Relaxed structures: Pm-3m Ti3InN(111) on Pnna BiTaO4(010)

2 cells of Ti3InN(111) on 2 of BiTaO4(010), with [10-1] along [100]; the film is strained by −3.0% and −4.7% in the plane and +4.2% along its normal. The learned potential PET-MAD placed the film on the substrate, for up to three pairs of terminations. DFT then relaxed up to 6 Å on each side of the interface, with the rest of the substrate held and the rest of the film rigid, and the same atoms of each slab alone.

The interface (16 Bi, 10 In, 10 N, 64 O, 16 Ta and 30 Ti atoms), relaxed in r2SCAN+rVV10:
146
Lattice="0 5.6338 0 -9.9259 0 0 0 0 50.4" pbc="T T F"
Bi -6.349 4.12 7.472
Bi -1.386 4.12 7.472
O -5.574 2.3 8.056
O -0.611 2.3 8.056
O -9.625 4.998 8.198
O -4.662 4.998 8.198
O -7.481 0.697 9.304
O -2.518 0.697 9.304
O -7.349 3.676 9.28
O -2.386 3.676 9.28
Ta -6.215 1.939 9.856
Ta -1.252 1.939 9.856
Ta -8.792 4.866 9.94
Ta -3.829 4.866 9.94
O -4.986 0.692 10.619
O -0.023 0.692 10.619
O -9.87 3.455 10.571
O -4.907 3.455 10.571
O -7.054 2.343 11.624
O -2.091 2.343 11.624
O -7.905 5.131 11.724
O -2.942 5.131 11.724
Bi -8.566 1.409 12.821
Bi -3.603 1.409 12.821
Bi -6.323 4.225 12.821
Bi -1.36 4.225 12.821
O -7.006 0.492 13.964
O -2.043 0.492 13.964
O -7.883 3.309 13.964
O -2.92 3.309 13.964
O -9.891 2.023 15.114
O -4.928 2.023 15.114
O -4.998 4.84 15.114
O -0.035 4.84 15.114
Ta -6.204 0.765 15.759
Ta -1.241 0.765 15.759
Ta -8.685 3.582 15.759
Ta -3.722 3.582 15.759
O -7.48 2.023 16.404
O -2.517 2.023 16.404
O -7.409 4.84 16.404
O -2.446 4.84 16.404
O -5.401 0.492 17.555
O -0.438 0.492 17.555
O -9.488 3.309 17.555
O -4.525 3.309 17.555
Bi -8.805 1.409 18.698
Bi -3.842 1.409 18.698
Bi -6.084 4.225 18.698
Bi -1.121 4.225 18.698
O -5.401 2.325 19.842
O -0.438 2.325 19.842
O -9.488 5.142 19.842
O -4.525 5.142 19.842
O -7.48 0.793 20.992
O -2.517 0.793 20.992
O -7.409 3.61 20.992
O -2.446 3.61 20.992
Ta -6.204 2.052 21.637
Ta -1.241 2.052 21.637
Ta -8.685 4.869 21.637
Ta -3.722 4.869 21.637
O -9.891 0.793 22.282
O -4.928 0.793 22.282
O -4.998 3.61 22.282
O -0.035 3.61 22.282
O -7.006 2.325 23.433
O -2.043 2.325 23.433
O -7.883 5.142 23.433
O -2.92 5.142 23.433
Bi -8.566 1.409 24.576
Bi -3.603 1.409 24.576
Bi -6.323 4.225 24.576
Bi -1.36 4.225 24.576
O -8.041 3.463 25.609
O -6.921 0.514 25.655
O -1.937 0.587 25.674
O -2.982 3.29 25.671
O -4.896 1.933 26.879
O -5.135 4.707 26.892
O -9.82 5.088 26.924
O -0.216 2.315 27.023
Ta -6.235 0.696 27.508
Ta -1.268 0.723 27.53
Ta -3.772 3.479 27.499
Ta -8.707 3.585 27.483
O -7.593 2.026 27.639
O -2.527 4.829 27.734
O -2.594 1.953 28.183
O -7.402 4.891 28.175
O -9.155 3.464 29.5
O -4.249 3.506 29.495
O -1.203 0.066 29.564
Bi -3.998 0.525 29.643
O -6.274 1.4 29.572
Bi -8.845 0.831 29.682
Ti -6.279 2.016 31.316
Ti -3.997 3.418 31.31
Ti -8.961 3.579 31.316
Ti -1.301 5.019 31.287
In -1.502 2.155 31.866
In -6.462 4.875 31.874
Ti -3.833 0.611 32.271
Ti -8.8 0.78 32.322
N -4.839 2.181 32.974
N -9.806 4.835 32.975
Ti -0.69 3.457 34.233
Ti -5.648 3.564 34.236
Ti -0.739 0.638 34.328
Ti -5.699 0.756 34.331
Ti -3.232 2.135 34.404
Ti -8.19 4.892 34.405
In -8.109 2.14 34.515
In -3.15 4.89 34.491
N -1.479 2.105 35.594
N -6.439 4.926 35.594
Ti -7.265 0.698 36.889
Ti -2.3 0.699 36.883
Ti -9.745 2.104 36.882
In -4.783 2.105 36.885
Ti -7.263 3.516 36.883
Ti -2.302 3.515 36.889
In -9.746 4.922 36.885
Ti -4.782 4.921 36.882
N -8.09 2.111 38.139
N -3.127 4.928 38.139
Ti -8.919 0.693 39.375
Ti -3.958 0.709 39.374
Ti -6.421 2.107 39.371
In -1.468 2.11 39.351
Ti -8.92 3.526 39.374
Ti -3.956 3.51 39.375
In -6.431 4.927 39.351
Ti -1.458 4.924 39.371
N -4.775 2.11 40.652
N -9.738 4.927 40.652
In -8.085 2.11 41.775
In -3.122 4.927 41.775
Ti -5.592 0.716 41.971
Ti -0.629 0.682 41.975
Ti -3.137 2.106 41.976
Ti -5.592 3.499 41.975
Ti -0.629 3.533 41.971
Ti -8.1 4.923 41.976
N -1.478 2.109 42.876
N -6.441 4.926 42.876

The strained slab of Pm-3m Ti3InN(111) alone (10 In, 10 N and 30 Ti atoms), relaxed in r2SCAN+rVV10:
50
Lattice="0 5.6338 0 -9.9259 0 0 0 0 25.6" pbc="T T F"
In -1.487 2.118 7.162
In -6.449 4.936 7.161
Ti -8.938 0.695 7.642
Ti -3.975 0.725 7.644
Ti -8.938 3.543 7.643
Ti -3.975 3.513 7.643
Ti -6.458 2.119 7.682
Ti -1.494 4.936 7.681
N -4.807 2.119 8.849
N -9.77 4.936 8.849
Ti -5.648 0.699 10.067
Ti -0.686 0.723 10.065
In -8.126 2.119 10.075
Ti -3.143 2.119 10.064
Ti -5.649 3.54 10.066
Ti -0.685 3.516 10.067
Ti -8.105 4.936 10.063
In -3.163 4.936 10.075
N -1.509 2.12 11.324
N -6.472 4.937 11.324
Ti -7.298 0.708 12.585
Ti -2.333 0.709 12.579
Ti -9.778 2.114 12.578
In -4.816 2.115 12.581
Ti -7.296 3.526 12.579
Ti -2.335 3.525 12.585
In -9.779 4.932 12.581
Ti -4.815 4.931 12.578
N -8.123 2.121 13.835
N -3.16 4.938 13.835
In -1.502 2.12 15.047
In -6.465 4.937 15.047
Ti -8.952 0.703 15.071
Ti -3.991 0.719 15.07
Ti -6.455 2.117 15.067
Ti -8.954 3.536 15.07
Ti -3.989 3.521 15.071
Ti -1.492 4.934 15.067
N -4.808 2.12 16.348
N -9.771 4.937 16.348
In -8.118 2.12 17.471
In -3.155 4.937 17.471
Ti -5.625 0.726 17.668
Ti -0.662 0.692 17.672
Ti -3.17 2.116 17.672
Ti -5.625 3.509 17.672
Ti -0.662 3.543 17.668
Ti -8.133 4.933 17.672
N -1.511 2.119 18.572
N -6.474 4.936 18.572
